Relaxed structures from a DFT study of a vacancy of Ga in Ga2O3 (C2/m)

They can include metastable forms and reference structures, such as a clean host or a free molecule. Learned potentials proposed many of the starting structures, and made any amorphous part.

A periodic cell (Ga67O102, charge -3), relaxed in HSE06:
169
Lattice="-3.3507 -4.5598 -11.2842 -1.3888 -12.1593 5.641 -10.8679 6.0797 -5.6454" pbc="T T T"
Ga -13.549 1.513 -15.27
O -13.09 -4.546 -13.523
O -13.096 -1.511 -13.507
O -13.102 1.505 -13.49
Ga -10.17 -3.004 -12.945
Ga -10.169 0.079 -12.941
O -9.191 -4.518 -12.651
O -9.206 -1.468 -12.653
Ga -13.408 -6.085 -12.383
Ga -13.421 -3.035 -12.353
Ga -13.418 -0.002 -12.322
O -11.566 -6.072 -11.746
O -11.54 -3.016 -11.678
O -11.516 0.006 -11.652
O -5.354 -4.487 -11.632
O -7.342 -6.074 -11.05
O -13.594 -7.602 -10.968
O -13.596 -4.547 -10.967
O -7.45 -3.034 -10.9
O -13.578 -1.509 -10.931
Ga -11.725 -7.596 -10.271
Ga -11.717 -4.558 -10.279
Ga -11.665 1.521 -10.26
Ga -11.69 -10.603 -10.211
Ga -5.665 -6.072 -10.208
Ga -5.559 -3.042 -10.241
Ga -11.671 -1.546 -10.224
O -9.772 -10.555 -9.892
O -3.689 -6.073 -9.919
O -9.761 -1.609 -9.901
O -9.752 1.468 -9.92
O -9.888 -7.543 -9.824
O -9.884 -4.623 -9.829
Ga -8.798 -8.958 -9.595
Ga -8.794 -3.209 -9.6
Ga -8.789 -0.079 -9.632
O -11.972 -6.075 -9.156
O -12.027 -12.134 -9.073
O -12.121 -9.115 -9.08
O -5.867 -7.62 -9.074
O -5.878 -4.541 -9.059
O -12.115 -3.036 -9.088
O -5.856 -1.505 -9.083
O -12.005 -0.014 -9.088
O -11.985 3.029 -9.105
Ga -10.173 -6.08 -8.466
O -8.226 -3.045 -7.852
O -8.32 -0.026 -7.859
O -8.342 -12.145 -7.844
O -8.232 -9.123 -7.844
O -8.374 -6.085 -7.776
Ga -5.447 -10.648 -7.32
Ga -11.553 -8.951 -7.332
Ga -5.453 -7.606 -7.301
Ga -5.446 -4.558 -7.291
Ga -11.549 -3.201 -7.337
Ga -5.409 -1.513 -7.303
Ga -11.549 -0.072 -7.311
Ga -11.557 2.996 -7.326
O -10.463 -7.536 -7.103
O -10.458 -4.617 -7.108
O -4.456 -12.169 -7.041
O -10.586 -10.551 -7.031
O -4.463 -9.126 -7.018
O -4.467 -6.086 -6.997
O -4.451 -3.048 -7.013
O -10.575 -1.604 -7.039
O -10.561 1.467 -7.036
O -10.578 4.525 -7.006
Ga -8.681 -13.681 -6.672
Ga -8.676 -10.613 -6.708
Ga -8.629 -7.602 -6.653
Ga -8.622 -4.563 -6.661
Ga -2.532 -3.038 -6.687
Ga -8.657 -1.557 -6.721
Ga -8.657 1.497 -6.7
O -6.777 -13.663 -6.019
O -6.769 -10.651 -6.001
O -12.897 -9.125 -6.032
O -6.751 -7.612 -5.965
O -6.753 -4.557 -5.964
O -6.759 -1.504 -6.007
O -6.771 1.522 -6.014
O -13.005 -6.085 -5.882
O -8.831 -12.165 -5.28
O -8.806 -9.143 -5.254
O -2.702 -4.576 -5.268
O -8.8 -3.025 -5.266
O -2.736 -1.593 -5.296
O -8.819 -0.004 -5.291
O -8.836 3.037 -5.274
O -8.781 -6.087 -5.186
Ga -6.929 -12.157 -4.61
Ga -6.926 -9.124 -4.579
Ga -13.078 -7.558 -4.641
Ga -6.932 -3.026 -4.57
Ga -6.932 0.006 -4.597
Ga -6.95 3.063 -4.589
Ga -6.939 -6.074 -4.549
O -5.028 -15.191 -4.274
O -5.011 -12.153 -4.289
O -5.016 -9.113 -4.268
O -11.156 -7.641 -4.281
O -11.161 -4.567 -4.291
O -5.035 -3.036 -4.272
O -11.147 -1.525 -4.298
O -5.029 0.035 -4.283
O -11.155 1.515 -4.292
O -5.023 -6.07 -4.246
Ga -4.033 -13.681 -3.996
Ga -4.026 -10.633 -3.986
Ga -10.177 -9.156 -3.987
Ga -4.032 -7.591 -3.967
Ga -10.205 -6.102 -4.023
Ga -4.036 -4.542 -3.96
Ga -10.18 -3.057 -4.014
Ga -4.05 -1.501 -4.01
Ga -10.172 0 -4.012
Ga -10.211 3.056 -4.001
O -7.251 -10.648 -3.425
O -7.257 -7.613 -3.409
O -7.265 -4.543 -3.406
O -7.246 -1.499 -3.423
O -7.277 1.539 -3.441
O -3.565 -1.507 -2.268
O -3.601 -13.698 -2.227
O -3.612 -10.619 -2.212
O -9.719 -9.139 -2.207
O -3.616 -7.582 -2.187
O -9.75 -6.1 -2.224
O -3.604 -4.539 -2.185
O -9.731 -3.056 -2.242
O -3.622 1.531 -2.184
Ga -6.785 -10.656 -1.647
Ga -6.824 -7.6 -1.636
Ga -6.816 -4.543 -1.634
Ga -6.791 -1.497 -1.625
O -5.79 -12.166 -1.368
O -5.841 -9.114 -1.356
O -11.961 -4.563 -1.376
O -5.835 -3.033 -1.357
O -5.849 -6.075 -1.35
Ga -3.814 -12.167 -1.078
Ga -10.064 -7.605 -1.051
Ga -10.064 -4.573 -1.077
Ga -3.922 -9.119 -1.027
Ga -3.934 -6.052 -1.024
Ga -3.914 -2.974 -1.007
Ga -3.918 -0.041 -1.007
O -2.028 -9.125 -0.385
O -8.177 -7.596 -0.356
O -2.031 -6.103 -0.376
O -8.196 -4.575 -0.381
O -1.995 -3.119 -0.379
O -4.133 -10.56 0.377
O -4.097 -7.576 0.373
O -10.237 -6.095 0.359
O -4.1 -4.555 0.383
Ga -2.214 -10.705 1.005
Ga -2.194 -7.627 1.021
Ga -2.206 -4.561 1.025
O -6.435 -9.067 1.388
Ga -5.439 -10.596 1.679
Ga -5.447 -7.528 1.663
O -2.524 -9.14 2.183
O -2.512 -6.097 2.185
O -2.563 -12.173 2.266
Ga -2.078 -12.178 4.007
Ga -2.092 -9.137 3.958

A periodic cell (Ga67O102, charge -2, net moment 1 μB), relaxed in HSE06:
169
Lattice="-3.3507 -4.5598 -11.2842 -1.3888 -12.1593 5.641 -10.8679 6.0797 -5.6454" pbc="T T T"
Ga -13.561 -1.5 -15.279
Ga -13.552 1.507 -15.269
O -13.07 -4.547 -13.51
O -13.086 -1.512 -13.505
O -13.094 1.509 -13.492
Ga -10.159 -3.15 -12.928
Ga -10.157 0.008 -12.935
O -9.217 -1.552 -12.66
O -9.139 -4.613 -12.559
Ga -13.315 -6.082 -12.376
Ga -13.41 -3.033 -12.348
Ga -13.406 -0.003 -12.327
O -11.538 -3.047 -11.661
O -11.499 -6.076 -11.563
O -5.384 -4.545 -11.632
O -11.51 -0.011 -11.647
Ga -9.506 -6.07 -11.351
O -7.477 -6.075 -11.08
O -13.618 -7.6 -10.944
O -13.616 -4.553 -10.947
O -7.438 -3.035 -10.905
O -13.572 -1.519 -10.925
Ga -11.665 1.518 -10.25
Ga -11.68 -10.598 -10.223
Ga -11.799 -7.578 -10.227
Ga -5.683 -6.079 -10.231
Ga -11.793 -4.574 -10.234
Ga -5.578 -3.043 -10.241
Ga -11.66 -1.551 -10.241
O -9.766 -10.531 -9.897
O -9.847 -7.449 -9.903
O -3.697 -6.075 -9.911
O -9.844 -4.707 -9.903
O -9.753 -1.625 -9.898
O -9.752 1.471 -9.912
Ga -8.788 -8.947 -9.618
Ga -8.783 -3.213 -9.619
Ga -8.795 -0.08 -9.63
O -12.015 -12.127 -9.068
O -12.064 -9.101 -9.071
O -5.903 -7.606 -9.079
O -5.919 -4.561 -9.074
O -12.064 -3.049 -9.079
O -5.869 -1.507 -9.084
O -11.992 -0.022 -9.089
O -11.981 3.032 -9.099
O -12.003 -6.073 -9.039
Ga -10.314 -6.085 -8.247
O -8.27 -9.112 -7.86
O -8.266 -3.059 -7.859
O -8.338 -0.017 -7.853
O -8.361 -12.151 -7.847
O -8.456 -6.086 -7.768
Ga -5.421 -10.661 -7.305
Ga -11.559 -9.018 -7.302
Ga -5.447 -7.606 -7.306
Ga -5.435 -4.565 -7.315
Ga -11.566 -3.153 -7.306
Ga -5.395 -1.503 -7.315
Ga -11.56 -0.051 -7.306
Ga -11.558 3.021 -7.32
O -10.475 -7.589 -7.07
O -10.475 -4.574 -7.072
O -4.417 -12.17 -7.03
O -10.589 -10.6 -7.019
O -4.454 -9.122 -7.024
O -4.459 -6.088 -7.008
O -4.455 -3.05 -7.014
O -10.581 -1.58 -7.025
O -10.577 1.488 -7.015
O -10.569 4.535 -6.99
Ga -8.697 -13.685 -6.679
Ga -8.676 -10.62 -6.717
Ga -2.533 -3.037 -6.688
Ga -8.662 -1.548 -6.724
Ga -8.668 1.511 -6.701
Ga -8.615 -7.615 -6.64
Ga -8.616 -4.557 -6.647
O -6.782 -13.672 -6.025
O -6.777 -10.65 -6.013
O -12.903 -9.134 -6.02
O -6.755 -7.606 -5.976
O -6.748 -4.556 -5.983
O -6.755 -1.506 -6.033
O -6.769 1.526 -6.022
O -13 -6.077 -5.879
O -8.842 -12.172 -5.283
O -8.81 -9.139 -5.259
O -2.699 -4.58 -5.275
O -8.794 -3.002 -5.253
O -2.732 -1.589 -5.302
O -8.817 -0.01 -5.276
O -8.828 3.034 -5.263
O -8.78 -6.065 -5.178
Ga -6.909 0.054 -4.654
Ga -6.953 -12.159 -4.619
Ga -6.935 -9.121 -4.578
Ga -13.075 -7.552 -4.636
Ga -6.9 -3.061 -4.625
Ga -6.954 3.069 -4.562
Ga -6.943 -6.071 -4.522
O -5.057 -15.21 -4.272
O -5.046 -12.155 -4.286
O -5.03 -9.107 -4.276
O -11.152 -7.633 -4.276
O -5.027 -6.072 -4.263
O -11.157 -4.556 -4.281
O -11.147 -1.519 -4.29
O -5.034 0.022 -4.251
O -11.166 1.522 -4.282
O -5.033 -3.024 -4.244
Ga -4.081 -13.685 -3.997
Ga -4.066 -10.638 -3.985
Ga -10.177 -9.151 -3.981
Ga -4.035 -7.593 -3.971
Ga -10.205 -6.093 -4.007
Ga -4.038 -4.552 -3.982
Ga -10.179 -3.047 -3.992
Ga -4.031 -1.5 -4.004
Ga -10.179 0.008 -3.996
O -7.346 -1.495 -3.504
O -7.264 -10.644 -3.432
O -7.264 -7.605 -3.406
O -7.236 -4.515 -3.405
O -7.247 1.517 -3.433
O -3.465 -1.513 -2.286
O -3.616 -13.698 -2.234
O -3.62 -10.61 -2.219
O -9.72 -9.131 -2.202
O -3.621 -7.577 -2.191
O -9.745 -6.09 -2.214
O -3.569 -4.559 -2.215
O -9.711 -3.051 -2.223
O -3.597 1.543 -2.216
Ga -6.782 -10.632 -1.661
Ga -6.82 -7.547 -1.632
Ga -6.814 -4.413 -1.622
O -5.794 -12.148 -1.36
O -5.851 -9.084 -1.365
O -5.862 -6.006 -1.365
O -11.964 -4.563 -1.358
O -5.782 -2.96 -1.27
Ga -3.809 -12.16 -1.083
Ga -10.06 -4.568 -1.064
Ga -3.871 -3.008 -1.104
Ga -3.875 -0.015 -1.111
Ga -3.936 -9.111 -1.029
Ga -10.052 -7.598 -1.045
Ga -3.953 -6.053 -1.023
O -2.044 -9.109 -0.375
O -2.039 -6.087 -0.369
O -8.195 -4.544 -0.366
O -2.022 -3.059 -0.369
O -8.174 -7.578 -0.349
O -4.135 -10.558 0.368
O -4.106 -7.566 0.371
O -10.231 -6.083 0.372
O -4.085 -4.554 0.381
Ga -2.216 -10.697 1.015
Ga -2.2 -7.619 1.033
Ga -2.217 -4.567 1.042
O -6.437 -9.058 1.375
Ga -5.448 -10.586 1.654
Ga -5.454 -7.517 1.66
O -2.521 -9.133 2.19
O -2.516 -6.097 2.202
O -2.555 -12.165 2.271
Ga -2.073 -12.175 4.013
Ga -2.076 -9.122 3.966

A periodic cell (Ga67O102, charge -1, net moment 2 μB), relaxed in HSE06:
169
Lattice="-3.3507 -4.5598 -11.2842 -1.3888 -12.1593 5.641 -10.8679 6.0797 -5.6454" pbc="T T T"
Ga -13.546 -1.369 -15.296
O -13.083 -4.572 -13.498
O -13.104 -1.506 -13.503
O -12.992 1.511 -13.419
Ga -10.173 -0.005 -12.953
Ga -10.139 -3.055 -12.94
O -9.139 -4.562 -12.65
O -9.182 -1.515 -12.654
Ga -13.401 -3.052 -12.365
Ga -13.422 -6.104 -12.328
Ga -13.431 -0.049 -12.291
O -11.509 -6.066 -11.662
O -11.516 -3.033 -11.665
O -11.531 0.017 -11.662
O -5.375 -4.559 -11.487
O -13.553 -7.59 -10.92
O -7.459 -6.1 -10.919
O -13.569 -4.567 -10.932
O -7.458 -3.016 -10.921
O -13.569 -1.525 -10.914
Ga -11.694 -7.601 -10.255
Ga -11.685 -4.561 -10.259
Ga -11.799 -10.641 -10.24
Ga -5.605 -6.054 -10.17
Ga -5.605 -3.068 -10.173
Ga -11.678 -1.519 -10.237
Ga -11.687 1.528 -10.208
O -3.706 -5.985 -9.976
O -9.784 -7.599 -9.911
O -9.779 -4.552 -9.911
O -9.774 -1.508 -9.916
O -9.771 1.524 -9.925
Ga -8.811 -9.131 -9.633
Ga -8.795 -6.078 -9.632
Ga -8.787 -3.035 -9.626
Ga -8.774 0.008 -9.623
O -12.029 -12.165 -9.08
O -12.037 -9.115 -9.085
O -5.919 -7.606 -9.059
O -12.012 -6.072 -9.091
O -12.02 -3.036 -9.089
O -5.924 -1.516 -9.061
O -12.019 0.005 -9.078
O -11.985 3.072 -9.073
O -6.054 -4.56 -8.987
O -8.344 -12.152 -7.862
O -8.347 -9.126 -7.854
O -8.358 -6.08 -7.851
O -8.362 -3.02 -7.842
O -8.349 0.022 -7.841
Ga -5.419 -10.694 -7.302
Ga -11.556 -9.12 -7.326
Ga -5.427 -7.625 -7.301
Ga -11.549 -6.071 -7.327
Ga -5.445 -4.57 -7.287
Ga -11.557 -3.013 -7.318
Ga -5.44 -1.52 -7.3
Ga -11.563 0.063 -7.298
Ga -11.549 3.199 -7.276
O -4.458 -12.23 -7.025
O -10.583 -10.64 -7.012
O -4.45 -9.149 -7.003
O -10.582 -7.6 -7.009
O -4.447 -6.085 -7.014
O -10.583 -4.542 -7.008
O -4.45 -3.05 -7.013
O -10.592 -1.483 -7.02
O -10.596 1.596 -7.03
O -10.513 4.657 -6.954
Ga -8.65 -13.677 -6.691
Ga -8.663 -10.646 -6.692
Ga -8.661 -7.603 -6.699
Ga -8.663 -4.554 -6.697
Ga -8.679 -1.5 -6.685
Ga -8.694 1.55 -6.674
Ga -2.569 -3.009 -6.649
O -6.79 -13.668 -6.019
O -6.769 -10.647 -6.011
O -12.914 -9.135 -6.028
O -6.773 -7.608 -6.011
O -12.902 -6.091 -6.044
O -6.784 -4.558 -5.989
O -6.783 -1.519 -6.006
O -6.78 1.509 -6.009
O -8.827 -12.148 -5.281
O -8.824 -9.12 -5.283
O -8.823 -6.082 -5.3
O -8.834 -3.032 -5.278
O -2.694 -1.504 -5.261
O -8.839 0.008 -5.278
O -8.817 3.028 -5.27
O -2.706 -4.549 -5.245
Ga -6.914 -12.19 -4.615
Ga -6.928 -9.14 -4.604
Ga -13.038 -7.631 -4.64
Ga -6.945 -6.086 -4.592
Ga -6.946 -3.036 -4.59
Ga -6.944 0.006 -4.597
Ga -6.957 3.037 -4.598
O -5.095 -15.296 -4.335
O -5.011 -12.236 -4.259
O -5.015 -9.157 -4.269
O -11.157 -7.59 -4.276
O -5.024 -6.098 -4.281
O -11.16 -4.554 -4.275
O -5.025 -3.039 -4.28
O -11.158 -1.491 -4.286
O -5.024 0.001 -4.277
O -11.149 1.59 -4.264
Ga -4.059 -13.838 -4.013
Ga -4.044 -10.702 -3.992
Ga -10.167 -9.119 -3.99
Ga -4.051 -7.626 -3.971
Ga -10.162 -6.07 -4.002
Ga -4.058 -4.569 -3.962
Ga -10.181 -3.014 -3.988
Ga -4.051 -1.519 -3.964
Ga -10.188 0.054 -3.987
O -7.259 -10.661 -3.448
O -7.245 -7.619 -3.447
O -7.249 -4.559 -3.438
O -7.261 -1.514 -3.435
O -7.263 1.512 -3.427
O -9.554 -6.08 -2.302
O -3.623 -13.711 -2.216
O -3.588 -10.645 -2.211
O -9.684 -9.123 -2.228
O -3.587 -7.604 -2.2
O -3.595 -4.568 -2.198
O -9.688 -3.033 -2.231
O -3.571 -1.525 -2.204
O -3.578 1.525 -2.209
Ga -6.833 -10.648 -1.667
Ga -6.82 -7.605 -1.663
Ga -6.812 -4.562 -1.658
Ga -6.796 -1.508 -1.656
O -5.837 -12.164 -1.364
O -5.834 -9.132 -1.373
O -5.828 -6.088 -1.378
O -5.824 -3.041 -1.379
O -11.901 -4.655 -1.313
Ga -3.92 -12.167 -1.081
Ga -3.93 -9.121 -1.053
Ga -10.003 -7.571 -1.117
Ga -10.002 -4.586 -1.119
Ga -3.922 -6.078 -1.031
Ga -3.914 -3.038 -1.034
Ga -3.808 0.002 -1.049
O -2.038 -9.114 -0.375
O -8.149 -7.624 -0.368
O -2.038 -6.072 -0.357
O -8.148 -4.54 -0.37
O -2.054 -3.049 -0.37
Ga 0 0 0
O -10.232 -6.08 0.198
O -4.077 -10.657 0.372
O -4.092 -7.607 0.376
O -4.099 -4.574 0.373
Ga -2.177 -10.59 1.002
Ga -2.186 -4.535 1.039
Ga -2.207 -7.588 1.076
O -6.425 -9.124 1.365
O -6.469 -6.078 1.361
Ga -5.434 -10.635 1.664
Ga -5.469 -7.585 1.651
O -2.616 -12.151 2.129
O -2.503 -9.133 2.214
O -2.524 -6.067 2.209
Ga -2.061 -9.271 4.007

A periodic cell (Ga67O102, net moment 1 μB), relaxed in HSE06:
169
Lattice="-3.3507 -4.5598 -11.2842 -1.3888 -12.1593 5.641 -10.8679 6.0797 -5.6454" pbc="T T T"
Ga -13.527 -1.364 -15.333
O -13.094 -1.524 -13.559
O -13.099 -4.57 -13.489
O -12.972 1.426 -13.526
Ga -10.192 -0.003 -12.975
Ga -10.145 -3.048 -12.948
O -9.144 -4.556 -12.656
O -9.177 -1.513 -12.685
Ga -13.414 -3.029 -12.369
Ga -13.39 0.017 -12.441
Ga -13.44 -6.092 -12.316
O -11.518 -3.054 -11.679
O -11.52 -6.077 -11.65
O -11.492 -0.052 -11.643
O -5.38 -4.489 -11.447
O -13.566 -1.545 -10.964
O -13.555 -7.589 -10.906
O -7.466 -6.082 -10.912
O -13.579 -4.578 -10.918
O -7.482 -3.004 -10.914
O -3.69 -6.051 -10.268
Ga -11.7 -4.57 -10.261
Ga -11.689 -1.537 -10.277
Ga -11.715 1.432 -10.291
Ga -11.753 -10.636 -10.224
Ga -11.702 -7.588 -10.245
Ga -5.615 -6.018 -10.182
Ga -5.651 -3.025 -10.139
O -9.791 -7.604 -9.918
O -9.795 -4.561 -9.903
O -9.783 -1.519 -9.907
O -9.792 1.506 -9.937
Ga -8.803 -9.128 -9.631
Ga -8.808 -6.08 -9.625
Ga -8.809 -3.041 -9.622
Ga -8.788 -0.003 -9.632
O -12.066 2.95 -9.166
O -11.997 -12.179 -9.121
O -12.039 -9.118 -9.112
O -5.889 -7.577 -9.078
O -12.027 -6.073 -9.059
O -12.028 -3.045 -9.105
O -12.04 -0.038 -9.08
O -6.016 -4.55 -8.97
O -5.952 -1.48 -9.035
O -8.322 -12.15 -7.866
O -8.34 -9.121 -7.854
O -8.358 -6.082 -7.85
O -8.365 -3.023 -7.841
O -8.37 0.047 -7.844
Ga -11.512 -3.011 -7.362
Ga -11.771 3.012 -7.392
O -11.151 4.899 -7.449
Ga -5.425 -10.687 -7.289
Ga -11.566 -9.136 -7.35
Ga -5.437 -7.62 -7.303
Ga -11.557 -6.074 -7.294
Ga -5.404 -4.563 -7.265
Ga -5.424 -1.519 -7.281
Ga -11.562 0.025 -7.315
O -4.473 -12.229 -7.022
O -10.584 -10.646 -7.038
O -4.462 -9.145 -7.008
O -10.594 -7.609 -7.02
O -4.455 -6.104 -7.027
O -10.586 -4.548 -6.98
O -4.432 -3.03 -6.975
O -10.568 -1.487 -7.015
O -10.635 1.602 -7.042
Ga -2.502 -3.192 -6.911
Ga -8.656 -13.667 -6.692
Ga -8.667 -10.646 -6.697
Ga -8.667 -7.605 -6.702
Ga -8.647 -4.553 -6.697
Ga -8.662 -1.492 -6.689
Ga -8.715 1.557 -6.675
O -12.914 -9.134 -6.062
O -12.878 -2.984 -6.071
O -6.8 -13.652 -6.004
O -6.776 -10.638 -6.001
O -6.781 -7.608 -6.006
O -6.777 -4.552 -5.983
O -6.787 -1.504 -6.001
O -6.791 1.544 -6.026
O -12.856 -6.054 -5.891
Ga -4.722 -16.55 -5.465
O -8.836 -12.141 -5.285
O -8.831 -9.119 -5.286
O -8.83 -6.084 -5.306
O -2.707 -4.585 -5.285
O -8.832 -3.031 -5.275
O -8.844 0.036 -5.282
O -8.811 3.087 -5.338
O -2.644 -1.364 -5.153
Ga -13.064 -7.755 -4.71
Ga -6.928 -12.167 -4.605
Ga -6.923 -9.129 -4.607
Ga -6.936 -6.079 -4.597
Ga -6.941 -3.037 -4.581
Ga -6.948 0.006 -4.596
Ga -6.917 3.017 -4.599
O -11.185 -7.619 -4.318
O -5.026 -6.081 -4.273
O -5.025 -3.025 -4.256
O -11.157 -1.485 -4.285
O -5.033 0.016 -4.266
O -11.142 1.6 -4.293
O -5.123 -15.199 -4.239
O -5.024 -12.192 -4.233
O -5.012 -9.141 -4.244
O -11.178 -4.551 -4.235
Ga -10.193 -6.093 -4.054
Ga -4.044 -13.755 -3.978
Ga -4.032 -10.676 -3.952
Ga -10.194 -9.14 -4.03
Ga -4.025 -7.603 -4.018
Ga -4.028 -4.555 -3.995
Ga -10.17 -3.004 -3.986
Ga -10.19 0.064 -3.98
Ga -4.048 -1.505 -3.95
O -7.283 -10.635 -3.437
O -7.255 -7.61 -3.439
O -7.277 -4.562 -3.433
O -7.28 -1.509 -3.433
O -7.276 1.519 -3.441
O -9.65 -6.104 -2.325
O -3.589 -13.686 -2.179
O -3.564 -10.668 -2.164
O -9.826 -9.066 -2.23
O -3.595 -7.586 -2.225
O -3.578 -4.538 -2.212
O -9.699 -3.03 -2.223
O -3.555 -1.509 -2.183
O -3.538 1.521 -2.2
Ga -6.827 -10.645 -1.667
Ga -6.712 -7.597 -1.693
Ga -6.82 -4.561 -1.661
Ga -6.817 -1.494 -1.655
O -5.8 -9.147 -1.367
O -5.796 -6.057 -1.376
O -5.852 -3.032 -1.372
O -5.837 -12.154 -1.34
O -11.905 -4.625 -1.225
Ga -3.909 -9.098 -1.083
Ga -9.784 -7.565 -1.105
Ga -3.894 -6.055 -1.054
Ga -10.009 -4.578 -1.14
Ga -3.94 -12.185 -0.992
Ga -3.963 -3.03 -1.028
Ga -3.824 0.019 -1.024
O -8.048 -7.608 -0.385
O -2.03 -6.066 -0.362
O -8.18 -4.588 -0.384
O -2.105 -3.068 -0.383
O -10.282 -6.171 0.133
O -4.018 -10.649 0.427
O -4.07 -7.609 0.368
O -4.099 -4.566 0.373
Ga -2.118 -10.469 0.866
Ga -2.187 -4.522 1.046
Ga -2.203 -7.55 1.081
O -6.395 -9.132 1.358
O -6.447 -6.079 1.36
Ga -5.446 -7.588 1.647
Ga -5.413 -10.639 1.679
O -2.476 -9.152 2.202
O -2.525 -6.051 2.215
O -2.144 -12.695 2.816
Ga -2.079 -9.262 4.016

A periodic cell (Ga67O102, charge +2, net moment 3 μB), relaxed in HSE06:
169
Lattice="-3.3507 -4.5598 -11.2842 -1.3888 -12.1593 5.641 -10.8679 6.0797 -5.6454" pbc="T T T"
Ga -13.516 -1.403 -15.316
O -13.09 -4.579 -13.495
O -13.096 -1.501 -13.533
O -13.091 1.516 -13.519
Ga -10.159 -0.008 -12.978
Ga -10.158 -3.057 -12.947
O -9.153 -4.561 -12.66
O -9.185 -1.523 -12.68
Ga -13.404 -3.046 -12.377
Ga -13.433 -6.094 -12.324
Ga -13.433 -0.047 -12.324
O -11.528 -3.04 -11.674
O -11.531 0.015 -11.705
O -11.519 -6.088 -11.65
O -5.368 -4.512 -11.449
Ga -3.37 -4.564 -11.185
O -13.526 -7.607 -10.914
O -7.47 -6.075 -10.913
O -13.578 -4.579 -10.923
O -7.501 -3.021 -10.919
O -13.568 -1.524 -10.947
Ga -11.709 -4.581 -10.255
Ga -11.689 -1.551 -10.26
Ga -11.681 1.436 -10.286
Ga -11.669 -10.647 -10.229
Ga -11.676 -7.597 -10.238
O -3.706 -6.071 -10.163
Ga -5.64 -6.038 -10.163
Ga -5.69 -3.027 -10.191
O -9.781 -7.616 -9.909
O -9.811 -4.566 -9.901
O -9.792 -1.511 -9.928
O -9.778 1.509 -9.942
Ga -8.767 -9.127 -9.62
Ga -8.816 -6.08 -9.622
Ga -8.833 -3.043 -9.621
Ga -8.782 -0.004 -9.628
O -12.049 2.97 -9.183
O -12.02 -12.159 -9.114
O -12.044 -9.144 -9.111
O -5.907 -7.586 -9.065
O -12.043 -6.091 -9.055
O -12.038 -3.053 -9.101
O -5.903 -1.506 -9.058
O -12.031 -0.031 -9.1
O -5.973 -4.526 -8.989
O -8.304 -12.161 -7.855
O -8.349 -6.073 -7.851
O -8.324 -9.118 -7.843
O -8.372 -3.027 -7.845
O -8.362 0.039 -7.844
Ga -11.523 -9.135 -7.36
Ga -11.522 -3.02 -7.357
Ga -11.782 2.987 -7.401
O -11.133 4.888 -7.408
Ga -5.505 -13.729 -7.28
Ga -5.421 -10.657 -7.289
Ga -5.434 -7.608 -7.297
Ga -11.564 -6.083 -7.293
Ga -5.45 -4.555 -7.257
Ga -5.445 -1.509 -7.288
Ga -11.561 0.017 -7.323
O -4.443 -6.072 -7.053
O -4.433 -3.034 -7.051
O -10.634 1.595 -7.054
O -4.478 -12.208 -7.014
O -10.561 -10.652 -7.036
O -4.448 -9.125 -7.002
O -10.586 -7.605 -7.011
O -10.604 -4.557 -6.963
O -10.575 -1.496 -7.024
Ga -8.677 -13.667 -6.688
Ga -8.646 -10.647 -6.69
Ga -8.651 -7.599 -6.699
Ga -8.665 -4.552 -6.693
Ga -2.568 -3.035 -6.664
Ga -8.67 -1.497 -6.689
Ga -8.711 1.551 -6.675
O -12.91 -9.168 -6.094
O -6.825 -13.656 -5.99
O -6.764 -10.638 -5.992
O -6.769 -7.593 -5.997
O -6.79 -4.549 -5.978
O -6.792 -1.514 -6.004
O -6.79 1.546 -6.016
O -12.873 -6.089 -5.882
O -8.832 -12.146 -5.278
O -8.816 -9.115 -5.282
O -8.831 -6.083 -5.302
O -2.717 -4.567 -5.3
O -8.847 -3.042 -5.27
O -8.845 0.028 -5.289
O -8.814 3.086 -5.332
O -2.663 -1.495 -5.223
Ga -13.021 -7.755 -4.732
Ga -6.923 -12.157 -4.597
Ga -6.924 -9.125 -4.596
Ga -6.942 -6.08 -4.588
Ga -6.958 -3.04 -4.578
Ga -6.952 0.002 -4.596
Ga -6.923 3.016 -4.588
O -5.037 -15.165 -4.452
O -11.174 -7.626 -4.309
O -5.023 -6.078 -4.286
O -5.027 -3.035 -4.289
O -11.161 -1.501 -4.28
O -5.03 0.004 -4.27
O -11.138 1.583 -4.283
O -5.005 -12.193 -4.234
O -5.013 -9.134 -4.24
O -11.212 -4.567 -4.201
Ga -10.189 -6.091 -4.056
Ga -3.972 -13.706 -3.965
Ga -4.031 -10.662 -3.956
Ga -10.17 -9.143 -4.022
Ga -4.037 -7.6 -3.999
Ga -4.041 -4.557 -3.979
Ga -10.183 -3.023 -3.981
Ga -4.062 -1.518 -3.95
Ga -10.187 0.042 -3.987
O -7.274 -10.638 -3.429
O -7.258 -7.606 -3.425
O -7.278 -4.565 -3.426
O -7.285 -1.515 -3.435
O -7.285 1.516 -3.438
O -9.7 -6.084 -2.31
O -3.595 -13.682 -2.172
O -3.56 -10.654 -2.164
O -9.809 -9.07 -2.223
O -3.577 -7.574 -2.222
O -3.551 -4.53 -2.215
O -9.743 -3.061 -2.206
O -3.54 -1.512 -2.195
O -3.539 1.517 -2.19
Ga -6.827 -10.639 -1.656
Ga -6.701 -7.595 -1.683
Ga -6.802 -4.564 -1.662
Ga -6.82 -1.501 -1.658
O -5.793 -9.145 -1.354
O -5.778 -6.057 -1.376
O -5.842 -3.032 -1.377
O -5.841 -12.157 -1.34
Ga -3.903 -9.08 -1.091
Ga -9.774 -7.57 -1.108
Ga -9.979 -4.585 -1.085
O -11.983 -4.548 -1.092
Ga -3.95 -12.155 -1.008
Ga -3.882 -6.047 -1.049
Ga -3.956 -3.029 -1.024
Ga -3.848 0.007 -1.035
O -2.02 -9.077 -0.419
O -8.045 -7.586 -0.371
O -2.022 -6.065 -0.362
O -8.157 -4.614 -0.37
O -2.092 -3.054 -0.374
O -10.339 -6.183 0.106
O -4.02 -10.706 0.448
O -4.059 -7.617 0.366
O -4.084 -4.559 0.367
Ga -2.134 -10.475 0.87
Ga -2.197 -7.543 1.073
Ga -2.179 -4.525 1.051
O -6.399 -9.13 1.373
O -6.406 -6.084 1.375
Ga -5.425 -10.644 1.692
Ga -5.417 -7.603 1.657
O -2.497 -9.149 2.202
O -2.527 -6.049 2.216
O -2.111 -12.668 2.873
